Relaxed structures from a DFT study of interstitial H next to interstitial O in SiGe (F-43m)

They can include metastable forms and reference structures, such as a clean host or a free molecule. Learned potentials proposed many of the starting structures, and made any amorphous part.

A periodic cell (Ge128HOSi128, charge -1), relaxed in DD-r2SCAN (7.7% exact exchange):
258
Lattice="-11.0769 11.0769 11.0769 11.0769 -11.0769 11.0769 11.0769 11.0769 -11.0769" pbc="T T T"
Ge 8.305 8.307 -8.305
Ge 13.842 8.309 -8.308
Si 6.923 9.692 -6.919
Ge 8.305 5.538 -5.537
Ge 5.535 8.312 -5.533
Ge 11.076 8.306 -5.538
Ge 8.308 11.077 -5.537
Si 6.924 6.926 -4.153
Si 12.464 6.919 -4.158
Si 9.697 9.694 -4.152
Si 6.922 12.466 -4.158
Si 4.16 4.158 -4.147
Si 4.156 9.7 -4.143
Ge 2.781 2.773 -2.756
Ge 8.309 2.77 -2.769
Ge 5.541 5.545 -2.764
Ge 11.074 5.541 -2.77
Ge 16.618 5.533 -2.775
Ge 2.772 8.312 -2.761
Ge 8.3 8.318 -2.769
Ge 13.849 8.302 -2.77
Ge 5.536 11.101 -2.76
Ge 8.31 13.823 -2.756
Si 3.997 12.484 -1.531
Si 4.159 1.385 -1.379
Si 1.385 4.158 -1.383
Si 6.926 4.156 -1.384
Si 12.462 4.152 -1.388
Si 4.16 6.931 -1.375
Si 9.69 6.928 -1.385
Si 1.401 9.7 -1.365
Si 6.922 9.696 -1.368
Si 12.465 9.685 -1.385
Si 9.706 12.424 -1.386
Si 6.937 15.207 -1.36
Ge 5.137 14.117 -0.27
Ge 2.771 0.002 0.005
Ge 19.367 0.017 -0.002
Ge 0 2.773 0.002
Ge 5.537 2.773 -0.001
Ge 11.077 2.768 -0.003
Ge 16.614 2.77 -0.003
Ge 2.768 5.544 0.001
Ge 8.308 5.542 0.002
Ge 13.858 5.526 -0.003
Ge 0.004 8.309 0.001
Ge 5.535 8.318 0.017
Ge 11.103 8.279 0.006
Ge 8.395 10.982 0.004
Ge 2.8 11.085 0.013
Ge -0.001 13.847 -0.001
Ge 2.658 16.727 -0.031
H 7.707 13.64 0.207
O 5.63 12.895 0.955
Si 7.201 12.569 1.278
Si 4.154 -1.385 1.386
Si 15.235 -1.379 1.386
Si 20.741 -1.357 1.388
Si 1.384 1.387 1.386
Si 6.918 1.383 1.373
Si 12.461 1.383 1.382
Si 17.995 1.397 1.387
Si 15.236 4.149 1.385
Si -1.381 4.16 1.388
Si 4.151 4.157 1.385
Si 9.692 4.153 1.38
Si 1.397 6.937 1.392
Si 6.927 6.926 1.391
Si 12.481 6.903 1.383
Si 9.728 9.627 1.412
Si -1.379 9.693 1.387
Si 4.234 9.749 1.435
Si 1.396 12.468 1.379
Si -1.385 15.229 1.388
Si 3.996 15.378 1.362
Si 1.316 18.063 1.388
Ge 5.536 16.607 2.745
Ge 8.308 -2.771 2.77
Ge 13.853 -2.762 2.769
Ge -0.003 0.004 2.771
Ge 5.543 -0.002 2.766
Ge 11.074 -0.001 2.765
Ge 16.62 0.003 2.771
Ge -2.767 2.775 2.771
Ge 2.768 2.771 2.771
Ge 8.291 2.772 2.753
Ge 13.848 2.764 2.768
Ge 0.007 5.546 2.77
Ge 5.533 5.543 2.769
Ge 11.084 5.529 2.767
Ge -2.765 8.308 2.771
Ge 2.796 8.338 2.751
Ge 8.314 8.281 2.803
Ge 0.011 11.081 2.766
Ge 5.745 11.069 2.778
Ge 11.08 11.066 2.781
Ge -2.768 13.843 2.773
Ge 2.8 13.834 2.762
Ge 0.002 16.61 2.774
Si 4.158 1.384 4.148
Si 9.664 1.382 4.127
Si 12.461 4.148 4.149
Si 6.914 4.154 4.15
Si 1.399 9.697 4.15
Si 4.234 12.412 4.098
Si 1.401 15.212 4.147
Si 6.922 15.214 4.15
Si 4.156 17.989 4.146
Si 15.23 -4.151 4.158
Si 1.384 -1.383 4.155
Si 6.923 -1.388 4.155
Si 12.461 -1.385 4.153
Si -1.385 1.388 4.157
Si 15.231 1.384 4.155
Si -4.153 4.157 4.157
Si 1.382 4.154 4.158
Si -1.381 6.923 4.158
Si 4.15 6.931 4.155
Si 9.701 6.901 4.164
Si 6.927 9.626 4.221
Si -4.152 9.696 4.151
Si -1.379 12.459 4.153
Si -4.154 15.23 4.154
Si -1.384 17.996 4.155
Ge 13.849 -5.538 5.545
Ge 5.535 -2.774 5.534
Ge 11.076 -2.769 5.54
Ge 2.776 0.001 5.532
Ge 8.305 -0.002 5.54
Ge 13.842 0.001 5.538
Ge -0.002 2.771 5.544
Ge 5.536 2.769 5.539
Ge 11.032 2.772 5.497
Ge 16.611 2.774 5.538
Ge -2.769 5.54 5.544
Ge 2.768 5.541 5.537
Ge 8.298 5.531 5.542
Ge 13.844 5.546 5.528
Ge 0.008 8.312 5.535
Ge 11.077 8.305 5.542
Ge -2.765 11.076 5.538
Ge 2.796 11.095 5.508
Ge -5.538 13.847 5.54
Ge 0.004 13.846 5.538
Ge 5.535 13.829 5.529
Ge 2.772 16.607 5.535
Ge 5.539 8.264 5.583
Ge 8.314 11.044 5.566
Si 6.925 -4.154 6.921
Si 12.464 -4.149 6.928
Si 4.153 -1.388 6.921
Si 9.693 -1.386 6.928
Si 1.396 1.383 6.914
Si 6.919 1.383 6.924
Si 12.393 1.381 6.861
Si -1.394 4.145 6.934
Si 9.675 4.149 6.917
Si 4.151 4.153 6.926
Si 15.227 4.172 6.912
Si -4.163 6.934 6.913
Si 1.381 6.92 6.926
Si 12.46 6.925 6.922
Si -1.381 9.688 6.923
Si 4.15 9.692 6.916
Si 9.701 9.683 6.945
Si -4.151 12.462 6.922
Si 1.397 12.455 6.91
Si 6.927 12.456 6.921
Si -1.383 15.23 6.921
Si 4.16 15.221 6.916
Si 6.918 6.893 6.953
Ge 13.735 2.801 8.197
Ge 11.074 -5.537 8.306
Ge 8.305 -2.77 8.308
Ge 0.021 0.001 8.296
Ge 5.535 -0.003 8.308
Ge 11.079 -0.004 8.314
Ge 2.766 2.77 8.31
Ge 8.304 2.762 8.312
Ge -5.517 5.539 8.307
Ge -0.005 5.534 8.313
Ge 5.538 5.517 8.33
Ge 11.049 5.552 8.295
Ge -2.769 8.302 8.306
Ge 2.768 8.309 8.306
Ge 8.298 8.304 8.316
Ge -5.536 11.078 8.307
Ge 0.007 11.077 8.301
Ge 5.533 11.077 8.303
Ge 2.768 13.846 8.302
Si 9.692 -9.688 9.693
Si 6.926 -6.924 9.691
Si 4.16 -4.16 9.689
Si 9.694 -4.151 9.694
Si 6.923 -1.385 9.693
Si 4.15 1.383 9.694
Si 9.692 1.382 9.695
Si 1.374 4.145 9.701
Si 6.921 4.139 9.708
Si 12.425 4.174 9.673
Si -6.927 6.934 9.674
Si -1.394 6.912 9.701
Si 4.151 6.92 9.693
Si 9.675 6.929 9.698
Si -9.692 9.698 9.698
Si -4.153 9.69 9.689
Si 1.382 9.689 9.693
Si 6.914 9.697 9.692
Si -1.381 12.459 9.687
Si 4.151 12.462 9.689
Ge 8.309 -5.538 11.077
Ge 5.539 -2.771 11.077
Ge 2.765 -0.001 11.078
Ge 8.309 -0.003 11.08
Ge -0.017 2.761 11.085
Ge 5.535 2.76 11.087
Ge -2.767 5.526 11.101
Ge 2.766 5.537 11.077
Ge 8.304 5.534 11.084
Ge -5.543 8.308 11.072
Ge -0.002 8.303 11.076
Ge 5.536 8.307 11.078
Ge 11.032 8.35 11.075
Ge -2.767 11.075 11.072
Ge 2.768 11.076 11.075
Si 6.926 -4.153 12.462
Si 4.153 -1.384 12.46
Si 1.377 1.381 12.465
Si 6.923 1.38 12.466
Si -1.37 4.155 12.5
Si 4.15 4.153 12.464
Si -4.155 6.928 12.457
Si 1.396 6.933 12.464
Si 6.919 6.923 12.464
Si -1.386 9.689 12.459
Ge 5.541 -5.538 13.846
Ge 2.772 -2.77 13.843
Ge 5.538 0 13.847
Ge 2.765 2.768 13.848
Ge 5.535 5.538 13.849
Ge 0.021 5.551 13.846
Ge -2.681 2.766 13.941
Si 4.155 -4.149 15.225
Si 1.39 -1.389 15.235
Si 4.153 1.387 15.23
Si 1.388 4.155 15.239
Si -1.38 6.922 15.229
Si -1.349 1.358 15.296
Ge 5.539 -2.761 16.608
Ge 2.771 0.003 16.616
Ge 0.027 2.764 16.644
Ge -2.778 5.539 16.605
Si 4.155 -1.378 17.995
Si 1.404 1.387 18.021
Si -1.387 4.155 17.996
Ge 2.767 -2.758 19.378
Ge 0.007 0.003 19.394
Ge -2.769 2.768 19.382

A periodic cell (Ge128HOSi128, charge +1), relaxed in r2SCAN:
258
Lattice="-11.0934 11.0934 11.0934 11.0934 -11.0934 11.0934 11.0934 11.0934 -11.0934" pbc="T T T"
Si 9.706 6.936 -6.938
Si 15.251 6.933 -6.934
Si 9.707 12.476 -6.938
Si 6.938 15.242 -6.929
Ge 11.091 8.321 -5.551
Ge 8.31 11.094 -5.559
Ge 13.865 5.546 -5.548
Ge 8.322 5.554 -5.546
Ge 5.548 8.323 -5.544
Si 15.252 4.161 -4.16
Si 6.933 6.936 -4.158
Si 12.475 6.931 -4.166
Si 4.158 9.707 -4.16
Si 9.688 9.704 -4.18
Si 6.927 12.475 -4.164
Si 4.159 15.245 -4.155
Ge 2.781 2.776 -2.772
Ge 13.87 2.776 -2.771
Ge 5.545 5.548 -2.777
Ge 11.092 5.546 -2.774
Ge 2.77 8.323 -2.772
Ge 8.321 8.32 -2.772
Ge 13.86 8.32 -2.782
Ge 5.545 11.091 -2.773
Ge 11.061 11.097 -2.805
Ge 2.77 13.861 -2.771
Ge 8.31 13.858 -2.774
Ge 5.535 16.563 -2.696
Si 4.162 1.386 -1.386
Si 9.703 1.39 -1.388
Si 15.256 1.388 -1.386
Si 1.386 4.162 -1.388
Si 6.93 4.158 -1.392
Si 12.48 4.162 -1.387
Si 4.157 6.933 -1.389
Si 9.707 6.93 -1.385
Si 15.248 6.934 -1.392
Si 1.384 9.708 -1.385
Si 6.93 9.704 -1.387
Si 12.426 9.699 -1.438
Si 4.16 12.475 -1.384
Si 9.691 12.474 -1.396
Si 1.387 15.254 -1.388
Si 4.159 18.024 -1.38
Si 6.936 15.205 -1.338
Ge 2.773 0.001 -0.001
Ge 8.322 0.005 0.003
Ge 13.88 0.004 0.012
Ge 5.548 2.774 -0.001
Ge 11.091 2.777 -0.002
Ge 16.643 2.773 -0.001
Ge 2.773 5.547 -0.001
Ge 8.319 5.544 -0.004
Ge 13.87 5.547 0.001
Ge -0.002 8.318 0
Ge 5.545 8.317 -0.002
Ge 11.094 8.317 0.004
Ge 2.774 11.09 0
Ge 8.315 11.088 0.001
Ge 5.542 13.835 0.031
Ge 0.003 13.866 0.001
Ge 2.769 16.639 0.004
Ge 0.004 19.412 -0.004
Si 4.157 -1.383 1.388
Si 9.705 -1.381 1.391
Si 15.26 -1.385 1.391
Si 1.385 1.389 1.384
Si 6.935 1.392 1.388
Si 12.478 1.388 1.385
Si 18.03 1.386 1.383
Si 4.16 4.16 1.384
Si 9.711 4.166 1.386
Si 15.253 4.155 1.385
Si 1.386 6.932 1.388
Si 6.933 6.931 1.383
Si 12.497 6.938 1.393
Si -1.378 9.714 1.392
Si 4.16 9.704 1.386
Si 9.702 9.702 1.384
Si 1.392 12.481 1.385
Si 6.934 12.46 1.406
Si -1.38 15.254 1.387
Si 4.16 15.252 1.39
Si 1.386 18.027 1.388
Ge 2.773 -2.773 2.773
Ge 8.302 -2.755 2.772
Ge 13.87 -2.767 2.778
Ge 19.414 -2.77 2.769
Ge 0.001 -0.001 2.769
Ge 5.542 0.008 2.771
Ge 11.093 0.004 2.775
Ge 16.643 0.002 2.771
Ge -2.771 2.771 2.77
Ge 2.775 2.772 2.769
Ge 8.324 2.778 2.773
Ge 13.864 2.773 2.772
Ge 0.011 5.532 2.773
Ge 5.548 5.546 2.77
Ge 16.644 5.532 2.776
Ge 11.1 5.552 2.774
Ge -2.738 8.279 2.759
Ge 2.775 8.318 2.772
Ge 8.318 8.317 2.772
Ge 0.014 11.092 2.775
Ge 5.544 11.082 2.784
Ge 11.082 11.099 2.767
Ge -2.763 13.878 2.796
Ge 2.773 13.867 2.776
Ge 8.315 13.864 2.78
Ge 0.001 16.642 2.776
Ge 5.544 16.64 2.776
Si 12.472 9.711 4.15
Si 15.252 -4.153 4.164
Si 9.679 -4.131 4.163
Si 1.386 -1.387 4.157
Si 6.923 -1.375 4.16
Si 12.479 -1.383 4.161
Si 18.023 -1.387 4.154
Si 4.158 1.39 4.158
Si 9.708 1.391 4.16
Si 15.251 1.386 4.156
Si 1.393 4.152 4.161
Si 6.935 4.163 4.157
Si 12.482 4.16 4.16
Si -1.362 6.907 4.179
Si 4.163 6.934 4.157
Si 9.708 6.935 4.156
Si 1.395 9.704 4.164
Si 6.934 9.701 4.164
Si -1.373 12.466 4.164
Si 4.16 12.481 4.161
Si 9.703 12.481 4.164
Si 1.386 15.252 4.16
Si 6.93 15.254 4.162
Si -3.923 9.415 4.471
Ge 8.319 -5.546 5.546
Ge 13.862 -5.538 5.548
Ge 5.546 -2.774 5.544
Ge 11.091 -2.768 5.545
Ge 2.775 -0.003 5.541
Ge 8.319 0.004 5.544
Ge 13.867 0.001 5.546
Ge 0.007 2.762 5.542
Ge 5.548 2.776 5.541
Ge 11.095 2.774 5.548
Ge 16.635 2.768 5.546
Ge 2.778 5.546 5.54
Ge 8.322 5.548 5.544
Ge 13.869 5.547 5.546
Ge 5.546 8.32 5.546
Ge 11.093 8.321 5.544
Ge 2.776 11.097 5.549
Ge 8.318 11.092 5.549
Ge 5.545 13.867 5.548
Ge -2.755 5.512 5.56
Ge 0.019 8.313 5.556
Ge -2.68 11.076 5.626
Ge 0.002 13.867 5.551
Ge -5.485 8.118 5.725
Si 9.705 -6.933 6.937
Si 6.931 -4.161 6.931
Si 12.476 -4.154 6.936
Si 4.157 -1.39 6.927
Si 9.706 -1.382 6.931
Si 1.387 1.38 6.926
Si 6.934 1.391 6.927
Si 12.48 1.385 6.933
Si -1.37 4.136 6.942
Si 4.163 4.165 6.923
Si 9.708 4.162 6.931
Si 1.399 6.926 6.938
Si 6.937 6.94 6.927
Si 12.479 6.932 6.927
Si -6.897 9.688 6.933
Si 4.163 9.711 6.931
Si 9.709 9.708 6.932
Si -4.165 12.462 6.92
Si 1.391 12.48 6.939
Si 6.933 12.482 6.934
Si -1.389 15.254 6.93
Si -1.322 9.683 7
Si -4.1 6.795 7.077
Ge 8.318 -8.318 8.321
Ge 5.545 -5.545 8.318
Ge 11.092 -5.545 8.32
Ge 8.322 -2.774 8.312
Ge 5.542 0.004 8.307
Ge 11.094 -0.001 8.317
Ge 2.766 2.786 8.302
Ge 8.319 2.775 8.317
Ge 0.002 5.546 8.321
Ge 11.094 5.546 8.319
Ge 5.543 5.562 8.306
Ge 2.776 8.329 8.317
Ge 8.323 8.321 8.32
Ge 13.866 8.316 8.311
Ge -5.538 11.088 8.328
Ge 5.548 11.095 8.32
Ge -2.781 13.865 8.307
Ge -2.748 8.305 8.363
Ge 0.035 11.099 8.36
Si 6.93 -6.931 9.707
Si 9.704 -4.157 9.706
Si 6.931 -1.383 9.688
Si 4.148 1.397 9.678
Si 9.713 1.391 9.701
Si 1.385 4.163 9.703
Si 6.936 4.185 9.683
Si -1.368 6.921 9.737
Si 4.163 6.947 9.698
Si 9.709 6.933 9.706
Si -9.702 9.708 9.702
Si -4.154 9.701 9.718
Si 1.408 9.706 9.73
Si 6.937 9.71 9.704
Ge 2.682 0.031 11.003
Ge 11.092 -8.317 11.091
Ge 8.314 -5.54 11.091
Ge 5.547 -2.761 11.078
Ge 8.328 -0.013 11.075
Ge -0.031 2.789 11.074
Ge 5.525 2.814 11.053
Ge -2.782 5.544 11.105
Ge 8.321 5.547 11.095
Ge 2.764 5.571 11.076
Ge -5.551 8.321 11.098
Ge 0.008 8.327 11.108
Ge 5.549 8.326 11.09
Ge 8.326 11.095 11.087
Si 4.052 -1.372 12.35
Si 6.985 1.46 12.41
Si 9.703 -6.93 12.479
Si 6.915 -4.161 12.482
Si 1.342 1.405 12.455
Si -1.4 4.165 12.488
Si 4.146 4.197 12.464
Si -4.167 6.936 12.485
Si 1.387 6.943 12.489
Si 6.935 6.939 12.475
Si 9.71 9.707 12.475
Ge 5.191 0.372 13.5
Ge 2.643 2.9 13.813
Ge 2.795 -2.754 13.879
Ge -0.044 5.591 13.863
Ge 5.542 5.56 13.862
O 5.838 -0.783 14.919
Si 4.011 1.57 15.203
Si 6.931 4.178 15.249
Si 4.192 -4.168 15.268
Si 1.316 4.231 15.264
H 5.104 -0.798 15.563
Ge 2.787 0.001 16.607
Ge -0.002 2.773 16.641
Ge 5.546 2.779 16.616
Si 1.405 1.389 18.023
Si 4.16 4.16 18.022
Ge 0.008 0 19.405
Si -1.382 1.39 20.794

A periodic cell (Ge128HOSi128, charge -1), relaxed in r2SCAN:
258
Lattice="-11.0934 11.0934 11.0934 11.0934 -11.0934 11.0934 11.0934 11.0934 -11.0934" pbc="T T T"
Ge 8.317 8.319 -8.318
Ge 13.862 8.321 -8.32
Si 6.933 9.706 -6.929
Ge 8.318 5.547 -5.545
Ge 5.543 8.325 -5.542
Ge 11.093 8.319 -5.547
Ge 8.321 11.093 -5.545
Si 4.166 4.164 -4.153
Si 6.935 6.936 -4.159
Si 12.483 6.929 -4.164
Si 9.712 9.709 -4.158
Si 6.933 12.485 -4.164
Si 4.162 9.715 -4.149
Ge 2.785 2.777 -2.76
Ge 8.321 2.774 -2.773
Ge 11.091 5.549 -2.774
Ge 16.643 5.541 -2.779
Ge 5.549 5.553 -2.768
Ge 2.776 8.324 -2.765
Ge 8.312 8.331 -2.773
Ge 13.87 8.314 -2.774
Ge 5.544 11.118 -2.764
Ge 8.323 13.843 -2.76
Si 4.002 12.502 -1.534
Si 4.166 1.387 -1.381
Si 1.387 4.164 -1.385
Si 6.936 4.162 -1.386
Si 12.48 4.159 -1.39
Si 4.166 6.941 -1.377
Si 9.705 6.938 -1.387
Si 1.402 9.714 -1.367
Si 6.933 9.711 -1.37
Si 12.484 9.699 -1.387
Si 9.722 12.442 -1.389
Si 6.949 15.225 -1.358
Ge 5.14 14.139 -0.272
Ge 2.775 0.002 0.005
Ge 19.396 0.017 -0.002
Ge 0 2.777 0.002
Ge 5.545 2.777 -0.001
Ge 11.093 2.772 -0.003
Ge 16.638 2.775 -0.003
Ge 13.879 5.534 -0.003
Ge 2.772 5.553 0.001
Ge 8.32 5.55 0.002
Ge 0.004 8.321 0.001
Ge 5.543 8.33 0.017
Ge 11.12 8.292 0.006
Ge 8.407 11 0.004
Ge 2.804 11.101 0.013
Ge -0.001 13.868 -0.001
Ge 2.662 16.752 -0.031
H 7.713 13.661 0.206
O 5.634 12.91 0.957
Si 7.21 12.588 1.279
Si 4.16 -1.388 1.388
Si 15.258 -1.38 1.388
Si 20.771 -1.359 1.39
Si 1.386 1.389 1.388
Si 6.928 1.385 1.375
Si 12.479 1.385 1.385
Si 18.022 1.399 1.389
Si -1.383 4.166 1.39
Si 4.157 4.163 1.387
Si 9.706 4.159 1.383
Si 15.259 4.155 1.387
Si 1.399 6.947 1.394
Si 6.937 6.936 1.393
Si 12.5 6.913 1.385
Si 9.742 9.642 1.414
Si -1.381 9.708 1.389
Si 4.24 9.763 1.437
Si 1.398 12.486 1.381
Si -1.387 15.252 1.39
Si 4.002 15.401 1.365
Si 1.317 18.09 1.39
Ge 5.544 16.631 2.75
Ge 8.321 -2.775 2.774
Ge 13.874 -2.766 2.773
Ge -0.003 0.004 2.775
Ge 5.551 -0.002 2.77
Ge 11.09 -0.001 2.77
Ge 16.644 0.004 2.776
Ge -2.771 2.779 2.775
Ge 2.773 2.775 2.775
Ge 8.303 2.776 2.757
Ge 13.869 2.769 2.772
Ge 11.101 5.538 2.771
Ge 0.007 5.554 2.774
Ge 5.541 5.552 2.773
Ge -2.77 8.32 2.775
Ge 8.326 8.294 2.806
Ge 2.8 8.351 2.755
Ge 0.01 11.097 2.77
Ge 5.753 11.086 2.781
Ge 11.096 11.083 2.784
Ge -2.772 13.864 2.777
Ge 2.804 13.854 2.767
Ge 0.002 16.635 2.778
Si 9.678 1.384 4.133
Si 4.24 12.431 4.104
Si 15.253 -4.157 4.164
Si 1.386 -1.385 4.161
Si 6.933 -1.39 4.161
Si 12.48 -1.387 4.159
Si -1.387 1.39 4.164
Si 4.165 1.386 4.154
Si 15.253 1.386 4.161
Si -4.159 4.164 4.163
Si 1.385 4.16 4.164
Si 6.925 4.161 4.156
Si 12.48 4.154 4.155
Si -1.383 6.934 4.164
Si 4.157 6.941 4.161
Si 9.716 6.912 4.17
Si 6.937 9.641 4.227
Si -4.159 9.71 4.157
Si 1.401 9.711 4.156
Si -1.381 12.478 4.16
Si 1.402 15.235 4.153
Si 6.933 15.237 4.156
Si -4.16 15.253 4.161
Si -1.386 18.022 4.162
Si 4.162 18.016 4.152
Ge 5.543 -2.778 5.543
Ge 11.093 -2.773 5.549
Ge 2.78 0.001 5.54
Ge 8.317 -0.002 5.548
Ge 13.862 0.001 5.546
Ge 5.544 2.773 5.547
Ge 11.048 2.776 5.505
Ge 16.635 2.779 5.547
Ge 2.772 5.549 5.546
Ge 13.865 5.554 5.537
Ge 0.008 8.324 5.543
Ge 11.093 8.317 5.55
Ge -2.77 11.092 5.547
Ge 2.8 11.112 5.516
Ge 5.543 13.85 5.537
Ge -5.546 13.867 5.549
Ge 0.004 13.866 5.546
Ge 2.776 16.632 5.543
Ge 13.87 -5.546 5.553
Ge -0.002 2.775 5.552
Ge -2.773 5.549 5.553
Ge 8.31 5.539 5.55
Ge 5.548 8.277 5.591
Ge 8.326 11.061 5.574
Si 6.935 -4.161 6.931
Si 12.483 -4.156 6.938
Si 4.159 -1.39 6.931
Si 9.707 -1.388 6.938
Si 1.398 1.385 6.924
Si 6.93 1.385 6.934
Si 12.411 1.383 6.871
Si -1.396 4.152 6.944
Si 4.157 4.16 6.936
Si 9.69 4.155 6.928
Si 15.25 4.178 6.923
Si -4.169 6.943 6.924
Si 1.383 6.931 6.937
Si 12.478 6.935 6.932
Si -1.383 9.703 6.934
Si 4.157 9.706 6.926
Si -4.157 12.48 6.933
Si 1.399 12.473 6.92
Si 6.937 12.475 6.931
Si 4.166 15.244 6.926
Si -1.385 15.252 6.932
Si 6.928 6.904 6.963
Si 9.716 9.697 6.955
Ge 13.755 2.805 8.209
Ge 11.091 -5.545 8.318
Ge 8.318 -2.775 8.32
Ge 0.022 0 8.308
Ge 5.544 -0.003 8.321
Ge 11.096 -0.004 8.326
Ge 2.77 2.774 8.322
Ge 8.317 2.767 8.325
Ge -5.523 5.545 8.322
Ge -0.005 5.542 8.325
Ge 5.546 5.525 8.342
Ge 11.065 5.56 8.307
Ge -2.773 8.315 8.319
Ge 2.772 8.322 8.318
Ge 8.31 8.317 8.328
Ge -5.544 11.094 8.32
Ge 0.007 11.093 8.313
Ge 5.541 11.094 8.316
Ge 2.772 13.866 8.314
Si 9.706 -9.702 9.708
Si 6.936 -6.934 9.705
Si 4.166 -4.166 9.703
Si 9.709 -4.158 9.708
Si 6.933 -1.387 9.708
Si 4.156 1.385 9.708
Si 9.707 1.384 9.709
Si 6.932 4.145 9.723
Si 1.377 4.151 9.716
Si 12.443 4.18 9.688
Si -6.937 6.944 9.689
Si -1.396 6.923 9.715
Si 4.157 6.931 9.707
Si 9.69 6.94 9.712
Si -9.707 9.712 9.713
Si -4.159 9.704 9.704
Si 1.385 9.703 9.707
Si 6.925 9.711 9.707
Si -1.383 12.477 9.701
Si 4.157 12.481 9.704
Ge 8.321 -5.546 11.093
Ge 5.547 -2.775 11.093
Ge 2.769 -0.001 11.095
Ge 8.321 -0.003 11.097
Ge -0.016 2.766 11.102
Ge 5.543 2.764 11.104
Ge -2.77 5.534 11.118
Ge 2.77 5.545 11.093
Ge 8.317 5.543 11.101
Ge -5.551 8.32 11.089
Ge -0.002 8.315 11.092
Ge 5.544 8.32 11.094
Ge 11.048 8.362 11.091
Ge -2.771 11.092 11.088
Ge 2.773 11.092 11.092
Si 6.936 -4.159 12.48
Si 4.16 -1.386 12.478
Si 1.38 1.383 12.484
Si 6.934 1.382 12.485
Si -1.371 4.162 12.518
Si 4.156 4.159 12.482
Si -4.161 6.938 12.476
Si 1.398 6.943 12.482
Si 6.93 6.933 12.483
Si -1.387 9.704 12.477
Ge 5.549 -5.546 13.867
Ge 2.776 -2.774 13.864
Ge 5.546 -0.001 13.868
Ge 2.769 2.772 13.869
Ge 5.544 5.546 13.87
Ge 0.022 5.559 13.867
Ge -2.686 2.77 13.961
Si 4.161 -4.155 15.248
Si 1.392 -1.39 15.258
Si -1.351 1.36 15.318
Si 4.16 1.389 15.253
Si 1.39 4.161 15.261
Si -1.382 6.932 15.252
Ge 5.547 -2.766 16.633
Ge 2.776 0.003 16.641
Ge -2.781 5.547 16.63
Ge 0.027 2.768 16.669
Si 4.161 -1.38 18.022
Si 1.406 1.389 18.047
Si -1.389 4.161 18.022
Ge 2.771 -2.763 19.407
Ge 0.007 0.002 19.423
Ge -2.773 2.772 19.41
